Relaxed structures from a DFT study of Nb on In's site in In2O3 (Ia-3)

They can include metastable forms and reference structures, such as a clean host or a free molecule. Learned potentials proposed many of the starting structures, and made any amorphous part.

A periodic cell (In63NbO96, charge +2), relaxed in HSE06:
160
Lattice="-10.1395 0 10.1395 -10.1395 0 -10.1395 0 -10.1395 -10.1395" pbc="T T T"
In -10.463 -10.127 -17.708
O -8.943 -9.014 -16.771
O -11.713 -8.937 -16.353
In -10.127 -7.589 -15.541
In -7.605 -9.798 -15.209
O -13.645 -8.939 -14.095
O -9.026 -8.577 -14.013
O -11.259 -6.634 -14.016
O -6.267 -9.014 -13.647
In -4.748 -10.127 -12.71
In -12.673 -7.605 -12.668
In -7.617 -7.597 -12.682
In -10.476 -5.075 -12.677
O -11.326 -9.026 -11.704
O -8.945 -6.187 -11.699
O -6.175 -6.639 -11.354
O -14.091 -8.577 -11.335
O -3.916 -8.63 -11.281
O -11.704 -6.252 -11.254
O -11.262 -3.491 -11.334
O -8.554 -8.946 -11.245
In -10.139 -7.609 -10.477
In -12.675 -9.803 -10.139
Nb -2.535 -9.825 -10.139
In -7.606 -5.414 -10.143
In -12.675 -4.721 -10.139
In -15.211 -7.609 -9.801
In -5.089 -7.575 -9.824
In -10.107 -2.569 -9.816
O -11.819 -1.097 -9.133
O -16.796 -8.946 -9.033
O -6.552 -8.949 -9.022
O -1.155 -8.63 -8.997
O -13.646 -6.252 -9.024
O -3.503 -6.321 -9.03
O -8.568 -3.884 -9.02
O -11.258 -8.577 -8.943
O -9.015 -6.642 -8.94
O -14.088 -3.491 -8.944
O -3.727 -9.176 -8.739
O -14.024 -9.026 -8.574
O -16.405 -6.187 -8.579
O -6.259 -6.186 -8.58
O -11.327 -3.895 -8.576
O -9.014 -1.129 -8.588
In -17.733 -7.597 -7.596
In -12.677 -7.605 -7.61
In -7.594 -7.602 -7.597
In -2.504 -7.574 -7.594
In -14.873 -5.075 -7.601
In -9.795 -5.07 -7.601
In -4.734 -5.07 -7.594
In -12.693 -2.549 -7.584
In -7.609 -2.538 -7.597
O -14.013 -1.094 -6.655
O -8.931 -9.024 -6.633
O -11.335 -6.174 -6.638
O -1.186 -6.18 -6.635
O -16.405 -3.953 -6.639
O -6.268 -3.957 -6.63
O -16.324 -8.577 -6.265
O -6.154 -8.586 -6.283
O -3.949 -6.655 -6.28
O -14.091 -6.634 -6.262
O -9.032 -3.499 -6.267
O -11.266 -1.555 -6.308
O -11.704 -8.939 -6.183
O -18.71 -6.261 -6.183
O -8.573 -6.267 -6.181
O -13.653 -3.871 -6.18
O -3.508 -3.88 -6.176
O -6.641 -1.195 -6.186
In -10.14 -7.606 -5.417
In -15.218 -2.535 -5.409
In -5.07 -2.534 -5.406
In -7.605 -9.8 -5.069
In -12.674 -5.412 -5.075
In -2.536 -5.412 -5.063
In -17.745 -4.723 -5.069
In -7.605 -4.727 -5.069
In -12.682 -0.334 -5.067
In -15.223 -7.589 -4.738
In -5.07 -7.606 -4.722
In -10.14 -2.534 -4.733
O -16.779 -6.261 -3.956
O -6.637 -6.267 -3.958
O -11.703 -3.88 -3.963
O -1.558 -3.871 -3.958
O -8.569 -1.195 -3.952
O -13.637 -8.937 -3.925
O -9.056 -8.586 -3.856
O -11.262 -6.655 -3.859
O -16.324 -3.502 -3.875
O -6.178 -3.499 -3.871
O -14.093 -1.562 -3.885
O -3.945 -1.555 -3.831
O -6.279 -9.024 -3.506
O -14.024 -6.18 -3.504
O -3.875 -6.174 -3.5
O -19.084 -3.953 -3.5
O -8.942 -3.957 -3.509
O -11.33 -1.119 -3.525
In -2.518 -2.549 -2.554
In -12.707 -7.574 -2.544
In -7.616 -7.602 -2.541
In -15.558 -5.056 -2.541
In -10.476 -5.07 -2.544
In -5.415 -5.07 -2.538
In -17.734 -2.538 -2.538
In -12.676 -2.54 -2.539
In -7.601 -2.538 -2.541
In -14.869 0 -2.533
In -9.794 -0.003 -2.532
O -8.952 -6.186 -1.558
O -14.008 -3.967 -1.56
O -3.883 -3.895 -1.562
O -16.41 -1.107 -1.56
O -6.196 -1.129 -1.55
O -11.483 -9.176 -1.4
O -6.196 -6.642 -1.198
O -11.251 -3.528 -1.199
O -19.157 -1.571 -1.194
O -9.001 -1.568 -1.196
O -8.658 -8.949 -1.116
O -11.708 -6.321 -1.109
O -16.773 -3.876 -1.112
O -6.642 -3.884 -1.119
O -13.645 -1.204 -1.118
O -3.391 -1.097 -1.006
In -10.121 -7.575 -0.315
In -5.103 -2.569 -0.323
In -15.211 -2.537 -0.337
In -7.604 -5.414 0.005
In -12.675 -4.735 0
In -17.754 -0.341 -0.001
In -7.596 -0.341 0.002
In -10.139 -2.537 0.338
O -8.576 -3.876 1.113
O -11.705 -1.204 1.118
O -9.035 -6.639 1.215
O -14.099 -3.528 1.199
O -16.349 -1.568 1.197
O -6.193 -1.571 1.195
O -11.342 -3.967 1.561
O -8.939 -1.107 1.561
In -9.792 -5.056 2.541
In -12.674 -2.54 2.54
In -7.616 -2.538 2.539
In -15.556 -0.003 2.533
In -10.481 0 2.534
In -5.425 -0.029 2.537
O -14.019 -1.119 3.526
O -9.026 -3.502 3.876
O -11.257 -1.562 3.886
O -6.638 -1.2 3.956
In -12.668 -0.334 5.068
In -10.132 -2.535 5.41
O -8.572 -1.2 6.184
O -11.337 -1.094 6.656
In -9.785 -0.029 7.603

A periodic cell (In63NbO96, charge +2), relaxed in DD-r2SCAN (23.2% exact exchange):
160
Lattice="-10.079 0 10.079 -10.079 0 -10.079 0 -10.079 -10.079" pbc="T T T"
In -10.398 -10.069 -17.601
O -8.887 -8.962 -16.672
O -11.642 -8.883 -16.254
In -10.067 -7.543 -15.447
In -7.56 -9.739 -15.118
O -13.563 -8.882 -14.014
O -8.975 -8.525 -13.928
O -11.189 -6.594 -13.93
O -6.232 -8.962 -13.564
In -14.781 -10.078 -12.597
In -4.721 -10.069 -12.635
In -12.597 -7.558 -12.592
In -7.572 -7.55 -12.607
In -10.414 -5.043 -12.601
O -11.261 -8.973 -11.634
O -8.889 -6.146 -11.63
O -14.01 -8.524 -11.269
O -6.133 -6.6 -11.289
O -11.193 -3.469 -11.269
O -8.503 -8.889 -11.176
O -3.892 -8.58 -11.213
O -11.634 -6.216 -11.184
In -10.079 -7.562 -10.414
Nb -2.52 -9.763 -10.078
In -12.599 -9.744 -10.078
In -7.56 -5.38 -10.083
In -12.599 -4.692 -10.078
In -5.06 -7.528 -9.763
In -10.049 -2.552 -9.758
In -15.12 -7.562 -9.743
O -11.744 -1.098 -9.076
O -16.696 -8.888 -8.981
O -6.517 -8.892 -8.971
O -3.481 -6.284 -8.978
O -13.564 -6.216 -8.973
O -8.516 -3.857 -8.969
O -1.149 -8.58 -8.943
O -11.188 -8.524 -8.887
O -8.964 -6.601 -8.886
O -14.005 -3.469 -8.888
O -3.71 -9.117 -8.677
O -13.938 -8.973 -8.523
O -16.31 -6.145 -8.526
O -6.224 -6.144 -8.529
O -11.261 -3.875 -8.525
O -8.955 -1.118 -8.537
In -10.418 -10.078 -7.56
In -12.601 -7.558 -7.565
In -7.55 -7.556 -7.553
In -14.785 -5.043 -7.555
In -9.737 -5.038 -7.556
In -7.563 -2.522 -7.553
In -17.627 -7.55 -7.55
In -2.493 -7.529 -7.546
In -4.706 -5.038 -7.549
In -12.615 -2.534 -7.538
O -8.876 -8.972 -6.594
O -11.27 -6.133 -6.599
O -1.182 -6.141 -6.595
O -16.309 -3.93 -6.599
O -6.233 -3.935 -6.591
O -13.925 -1.084 -6.615
O -11.194 -1.547 -6.269
O -16.223 -8.525 -6.229
O -6.116 -8.531 -6.247
O -14.01 -6.594 -6.227
O -3.929 -6.614 -6.243
O -8.981 -3.477 -6.232
O -11.636 -8.882 -6.142
O -18.599 -6.224 -6.142
O -8.521 -6.23 -6.142
O -3.486 -3.854 -6.137
O -13.571 -3.845 -6.14
O -6.602 -1.189 -6.147
In -10.079 -7.558 -5.385
In -15.126 -2.517 -5.376
In -5.04 -2.518 -5.374
In -7.56 -9.74 -5.039
In -12.598 -5.378 -5.045
In -2.521 -5.378 -5.033
In -17.639 -4.693 -5.039
In -7.56 -4.697 -5.039
In -12.605 -0.331 -5.035
In -5.041 -7.558 -4.693
In -15.131 -7.543 -4.709
In -10.079 -2.518 -4.704
O -13.556 -8.883 -3.903
O -16.679 -6.224 -3.935
O -6.598 -6.23 -3.936
O -11.633 -3.854 -3.941
O -1.549 -3.845 -3.938
O -16.224 -3.478 -3.85
O -14.011 -1.552 -3.858
O -8.518 -1.189 -3.931
O -9.004 -8.531 -3.831
O -11.19 -6.614 -3.835
O -6.139 -3.477 -3.846
O -3.926 -1.547 -3.809
O -6.243 -8.972 -3.484
O -13.938 -6.141 -3.482
O -3.85 -6.133 -3.478
O -18.968 -3.93 -3.478
O -8.886 -3.935 -3.487
O -11.265 -1.109 -3.502
In -7.57 -7.556 -2.525
In -12.627 -7.529 -2.531
In -15.464 -5.025 -2.526
In -10.414 -5.038 -2.529
In -5.383 -5.038 -2.521
In -17.629 -2.521 -2.523
In -12.6 -2.524 -2.523
In -7.556 -2.522 -2.525
In -2.504 -2.534 -2.54
In -9.736 -0.002 -2.517
O -13.922 -3.945 -1.552
O -3.858 -3.875 -1.553
O -16.315 -1.096 -1.552
O -8.896 -6.144 -1.549
O -6.165 -1.118 -1.54
O -11.409 -9.117 -1.401
O -6.156 -6.601 -1.192
O -11.181 -3.506 -1.192
O -19.048 -1.56 -1.19
O -8.951 -1.557 -1.19
O -8.603 -8.892 -1.107
O -11.639 -6.284 -1.099
O -6.603 -3.857 -1.108
O -16.673 -3.85 -1.104
O -13.563 -1.197 -1.108
O -3.376 -1.098 -1.002
In -10.06 -7.528 -0.315
In -5.071 -2.552 -0.32
In -15.12 -2.52 -0.334
In -7.559 -5.38 0.006
In -12.599 -4.707 0.001
In -17.648 -0.337 -0.001
In -7.551 -0.337 0.002
In -10.078 -2.52 0.336
O -8.525 -3.85 1.105
O -11.636 -1.197 1.109
O -8.986 -6.6 1.211
O -14.017 -3.505 1.194
O -16.248 -1.557 1.191
O -6.151 -1.56 1.191
O -11.276 -3.945 1.553
O -8.884 -1.096 1.553
In -9.734 -5.025 2.527
In -12.598 -2.524 2.524
In -7.57 -2.521 2.524
In -15.462 -0.002 2.518
In -5.391 -0.025 2.524
O -13.934 -1.109 3.503
O -8.975 -3.478 3.851
O -11.188 -1.552 3.86
O -6.598 -1.192 3.936
In -12.593 -0.331 5.037
In -10.072 -2.517 5.377
O -8.521 -1.192 6.144
O -11.273 -1.084 6.616
In -9.728 -0.025 7.557

A periodic cell (In63NbO96, charge +2), relaxed in r2SCAN:
160
Lattice="-10.1569 0 10.1569 -10.1569 0 -10.1569 0 -10.1569 -10.1569" pbc="T T T"
In -10.48 -10.145 -17.737
O -8.957 -9.029 -16.801
O -11.734 -8.952 -16.381
In -10.145 -7.601 -15.568
In -7.618 -9.814 -15.235
O -13.667 -8.953 -14.121
O -9.043 -8.59 -14.037
O -11.277 -6.646 -14.039
O -6.28 -9.029 -13.668
In -14.895 -10.156 -12.694
In -4.757 -10.145 -12.732
In -12.695 -7.617 -12.69
In -7.631 -7.608 -12.705
In -10.495 -5.082 -12.699
O -11.347 -9.041 -11.725
O -8.96 -6.195 -11.721
O -14.117 -8.588 -11.355
O -6.184 -6.651 -11.375
O -11.282 -3.494 -11.355
O -8.567 -8.958 -11.263
O -3.925 -8.645 -11.301
O -11.725 -6.263 -11.272
In -10.156 -7.621 -10.495
In -12.697 -9.818 -10.156
Nb -2.54 -9.84 -10.156
In -7.619 -5.422 -10.161
In -12.697 -4.729 -10.156
In -15.237 -7.621 -9.817
In -5.098 -7.586 -9.839
In -10.127 -2.572 -9.832
O -11.837 -1.107 -9.143
O -16.826 -8.958 -9.049
O -6.567 -8.962 -9.039
O -11.276 -8.588 -8.957
O -1.155 -8.645 -9.012
O -9.031 -6.653 -8.956
O -13.668 -6.263 -9.04
O -3.507 -6.33 -9.046
O -8.582 -3.888 -9.037
O -14.111 -3.494 -8.958
O -3.738 -9.187 -8.745
O -14.047 -9.041 -8.587
O -16.434 -6.195 -8.591
O -6.27 -6.194 -8.594
O -11.347 -3.905 -8.589
O -9.027 -1.128 -8.602
In -10.499 -10.156 -7.618
In -17.763 -7.608 -7.608
In -12.699 -7.617 -7.623
In -7.607 -7.614 -7.611
In -2.51 -7.588 -7.607
In -14.898 -5.082 -7.614
In -9.811 -5.078 -7.614
In -4.741 -5.077 -7.607
In -12.712 -2.553 -7.597
In -7.622 -2.541 -7.611
O -11.356 -6.183 -6.651
O -16.434 -3.959 -6.652
O -14.034 -1.094 -6.667
O -8.946 -9.039 -6.646
O -1.189 -6.189 -6.648
O -6.28 -3.964 -6.643
O -16.35 -8.59 -6.276
O -6.164 -8.597 -6.293
O -3.957 -6.667 -6.29
O -14.116 -6.646 -6.274
O -9.049 -3.503 -6.278
O -11.282 -1.559 -6.316
O -11.726 -8.953 -6.192
O -18.741 -6.27 -6.191
O -8.586 -6.278 -6.191
O -13.674 -3.876 -6.189
O -3.512 -3.885 -6.186
O -6.654 -1.197 -6.196
In -10.157 -7.617 -5.427
In -15.243 -2.537 -5.419
In -5.079 -2.538 -5.416
In -7.618 -9.815 -5.078
In -12.696 -5.421 -5.083
In -2.541 -5.421 -5.073
In -17.775 -4.728 -5.078
In -7.618 -4.733 -5.078
In -12.703 -0.334 -5.075
In -15.249 -7.601 -4.745
In -5.079 -7.617 -4.729
In -10.157 -2.538 -4.74
O -16.81 -6.27 -3.964
O -6.651 -6.277 -3.965
O -11.724 -3.885 -3.97
O -1.562 -3.876 -3.967
O -8.582 -1.197 -3.96
O -13.66 -8.952 -3.932
O -9.072 -8.597 -3.862
O -11.279 -6.667 -3.866
O -16.351 -3.504 -3.881
O -6.188 -3.503 -3.877
O -14.118 -1.565 -3.89
O -3.954 -1.559 -3.84
O -6.29 -9.039 -3.51
O -14.048 -6.189 -3.508
O -3.881 -6.183 -3.505
O -19.117 -3.959 -3.504
O -8.956 -3.964 -3.512
O -11.351 -1.119 -3.528
In -2.525 -2.553 -2.559
In -12.726 -7.588 -2.548
In -7.629 -7.614 -2.545
In -15.585 -5.063 -2.545
In -10.495 -5.077 -2.548
In -5.425 -5.078 -2.541
In -17.765 -2.54 -2.542
In -12.698 -2.543 -2.542
In -7.614 -2.541 -2.545
In -9.81 -0.002 -2.536
O -8.967 -6.194 -1.562
O -14.032 -3.973 -1.564
O -3.889 -3.905 -1.567
O -16.44 -1.106 -1.564
O -6.21 -1.128 -1.554
O -11.498 -9.187 -1.411
O -6.205 -6.653 -1.2
O -11.269 -3.531 -1.201
O -19.194 -1.573 -1.197
O -9.017 -1.571 -1.198
O -8.669 -8.962 -1.116
O -11.73 -6.33 -1.109
O -16.804 -3.88 -1.113
O -6.655 -3.888 -1.119
O -13.667 -1.205 -1.118
O -3.399 -1.107 -1.012
In -10.139 -7.586 -0.317
In -5.109 -2.572 -0.324
In -15.237 -2.54 -0.337
In -7.617 -5.422 0.006
In -12.697 -4.742 0.001
In -17.785 -0.34 -0.001
In -7.608 -0.34 0.002
In -10.156 -2.54 0.339
O -8.589 -3.88 1.115
O -11.726 -1.205 1.119
O -9.052 -6.651 1.22
O -14.124 -3.531 1.202
O -16.376 -1.571 1.199
O -6.199 -1.573 1.198
O -11.361 -3.973 1.566
O -8.953 -1.106 1.566
In -9.809 -5.063 2.547
In -12.696 -2.543 2.544
In -7.628 -2.54 2.543
In -15.583 -0.002 2.537
In -5.432 -0.025 2.542
O -14.043 -1.119 3.529
O -9.042 -3.504 3.882
O -11.276 -1.565 3.891
O -6.65 -1.201 3.964
In -12.691 -0.334 5.076
In -10.15 -2.537 5.42
O -8.586 -1.201 6.194
O -11.359 -1.094 6.669
In -9.804 -0.025 7.616
